Relaxed structures from a DFT study of these cases:
- Zn in place of one Al atom in the top plane of the Al(111) surface
- Zn in place of one Al atom 2.4 Å below the Al(111) surface
- Zn in place of one Al atom 4.7 Å below the Al(111) surface

They can include metastable forms, forms that only their symmetry keeps from distorting, and reference structures, such as a clean host or a free molecule. Many lattices were held, and may come from another functional. Learned potentials proposed many of the starting structures, and made any amorphous part.

A slab (41 Al and 1 Zn atoms), relaxed in rev-vdW-DF2 with the first 14 atoms held:
42
Lattice="7.553 0 0 -3.7765 6.5411 0 0 0 25.2" pbc="T T F"
Al 4.316 0.623 5.5
Al -0.54 1.557 5.5
Al 2.158 2.492 5.5
Al 4.856 3.426 5.5
Al 0 4.361 5.5
Al 2.697 5.295 5.5
Al -2.158 6.23 5.5
Al 5.935 0.311 7.831
Al 1.079 1.246 7.831
Al 3.776 2.18 7.831
Al -1.079 3.115 7.831
Al 1.618 4.049 7.831
Al 4.316 4.984 7.831
Al -0.54 5.918 7.831
Al 0 -0.001 10.149
Al 2.701 0.934 10.147
Al 5.394 1.872 10.147
Al 0.544 2.806 10.148
Al 3.235 3.734 10.147
Al -1.618 4.666 10.147
Al 1.074 5.609 10.147
Al -0.544 1.559 12.54
Al 2.697 5.291 12.539
Al -2.155 6.231 12.539
Al 4.315 0.622 12.557
Al 2.158 2.492 12.557
Al 4.855 3.425 12.557
Al 0 4.36 12.555
Al 5.943 0.306 14.867
Al 1.069 1.239 14.867
Al 3.776 2.18 14.872
Al -1.087 3.114 14.871
Al 1.621 4.042 14.872
Al 4.315 4.993 14.867
Al -0.537 5.923 14.872
Al 2.681 0.932 17.254
Al 5.403 1.853 17.254
Al 0.529 2.79 17.255
Al 3.245 3.75 17.255
Al -1.623 4.685 17.254
Al 1.094 5.601 17.255
Zn 3.776 6.54 17.267

A slab (41 Al and 1 Zn atoms), relaxed in rev-vdW-DF2 with the first 14 atoms held:
42
Lattice="7.553 0 0 -3.7765 6.5411 0 0 0 25.2" pbc="T T F"
Al 4.316 0.623 5.5
Al -0.54 1.557 5.5
Al 2.158 2.492 5.5
Al 4.856 3.426 5.5
Al 0 4.361 5.5
Al 2.697 5.295 5.5
Al -2.158 6.23 5.5
Al 5.935 0.311 7.831
Al 1.079 1.246 7.831
Al 3.776 2.18 7.831
Al -1.079 3.115 7.831
Al 1.618 4.049 7.831
Al 4.316 4.984 7.831
Al -0.54 5.918 7.831
Al 0 0.001 10.147
Al 0.543 2.806 10.149
Al 3.233 3.74 10.149
Al 1.076 5.605 10.149
Al 2.699 0.933 10.151
Al 5.395 1.871 10.153
Al -1.621 4.671 10.151
Al 4.315 0.626 12.544
Al -0.542 1.556 12.542
Al 2.157 2.494 12.543
Al 4.859 3.426 12.544
Al -0.002 4.362 12.544
Al 2.698 5.297 12.542
Al -2.159 6.231 12.543
Al 5.927 0.308 14.86
Al 1.082 1.25 14.858
Al 3.778 2.192 14.86
Al -1.073 3.11 14.861
Zn 1.618 4.051 14.862
Al 4.313 4.988 14.857
Al -0.538 5.917 14.858
Al -0.002 0.003 17.243
Al 2.702 0.936 17.243
Al 5.397 1.87 17.247
Al 0.545 2.808 17.245
Al 3.231 3.74 17.244
Al -1.618 4.669 17.241
Al 1.081 5.603 17.245

A slab (41 Al and 1 Zn atoms), relaxed in rev-vdW-DF2 with the first 14 atoms held:
42
Lattice="7.553 0 0 -3.7765 6.5411 0 0 0 25.2" pbc="T T F"
Al 4.316 0.623 5.5
Al -0.54 1.557 5.5
Al 2.158 2.492 5.5
Al 4.856 3.426 5.5
Al 0 4.361 5.5
Al 2.697 5.295 5.5
Al -2.158 6.23 5.5
Al 5.935 0.311 7.831
Al 1.079 1.246 7.831
Al 3.776 2.18 7.831
Al -1.079 3.115 7.831
Al 1.618 4.049 7.831
Al 4.316 4.984 7.831
Al -0.54 5.918 7.831
Al -0.001 0.001 10.143
Al 2.701 0.934 10.148
Al 5.392 1.869 10.147
Al 0.54 2.804 10.144
Al 3.234 3.738 10.144
Al -1.619 4.671 10.144
Al 1.076 5.61 10.147
Al -0.548 1.556 12.536
Al 2.157 2.491 12.538
Al 4.854 3.422 12.538
Al -0.001 4.365 12.536
Al 2.692 5.297 12.537
Al -2.158 6.234 12.537
Zn 4.313 0.623 12.565
Al 5.941 0.305 14.844
Al 1.071 1.247 14.849
Al 3.77 2.19 14.844
Al -1.084 3.116 14.848
Al 1.614 4.045 14.848
Al -0.551 5.912 14.842
Al 4.312 4.984 14.852
Al 2.695 0.932 17.227
Al 5.388 1.867 17.226
Al 0.535 2.802 17.22
Al 3.23 3.735 17.226
Al -1.624 4.67 17.225
Al 1.07 5.608 17.226
Al 3.768 6.54 17.229
